Relaxed structures from a DFT study of gaseous TiCp(NH2)3; name: triamido(cyclopentadienyl)titanium

They can include metastable forms and fragments. An ion may have rearranged or come apart. Learned potentials proposed many of the starting structures.

The neutral form of TiCp(NH2)3 (5 C, 11 H, 3 N and 1 Ti atoms, singlet), relaxed in ωB97X-D3(BJ):
20
pbc="F F F"
Ti -0.169 -0.514 -0.158
C -0.163 1.205 1.457
C 1.175 0.791 1.242
C 1.523 1.126 -0.091
C 0.405 1.761 -0.691
C -0.634 1.809 0.262
H -0.739 1.056 2.369
H 1.807 0.268 1.957
H 2.472 0.904 -0.578
H 0.343 2.111 -1.721
H -1.636 2.204 0.094
N 0.306 -0.862 -1.971
H 0.706 -0.258 -2.673
H 0.037 -1.745 -2.387
N -2.03 -0.754 0.182
H -2.73 -0.1 0.494
H -2.466 -1.629 -0.083
N 0.427 -2.173 0.568
H 1.289 -2.629 0.298
H 0.077 -2.571 1.43

The cation of TiCp(NH2)3 (5 C, 11 H, 3 N and 1 Ti atoms, charge +1, doublet), relaxed in ωB97X-D3(BJ):
20
pbc="F F F"
Ti -0.595 -0.646 0.311
C 0.4 1.482 1.043
C 1.474 0.482 1.021
C 1.679 0.086 -0.271
C 0.774 0.857 -1.215
C -0.037 1.686 -0.235
H 0.014 1.962 1.943
H 2 0.112 1.902
H 2.405 -0.657 -0.608
H 1.322 1.461 -1.963
H -0.836 2.366 -0.541
N -0.165 -0.137 -1.807
H -0.895 0.299 -2.363
H 0.308 -0.823 -2.389
N -2.349 -0.161 0.778
H -2.802 0.74 0.855
H -3.02 -0.878 1.042
N 0.019 -2.371 0.729
H 0.951 -2.764 0.776
H -0.645 -3.096 0.993

The anion of TiCp(NH2)3 (5 C, 11 H, 3 N and 1 Ti atoms, charge -1, doublet), relaxed in ωB97X-D3(BJ):
20
pbc="F F F"
Ti -0.08 -0.574 0.112
C 1.299 1.381 -0.103
C 0.675 1.235 -1.371
C -0.705 1.494 -1.205
C -0.935 1.81 0.16
C 0.303 1.747 0.84
H 2.349 1.186 0.119
H 1.167 0.923 -2.293
H -1.47 1.4 -1.977
H -1.907 2.005 0.617
H 0.46 1.89 1.91
N 1.063 -1.926 -0.818
H 1.586 -2.658 -0.351
H 1.221 -2.011 -1.815
N 0.561 -1.286 1.87
H 1.131 -2.117 1.98
H 0.381 -0.902 2.79
N -1.995 -1.08 -0.152
H -2.794 -0.493 -0.34
H -2.311 -2.025 0.025
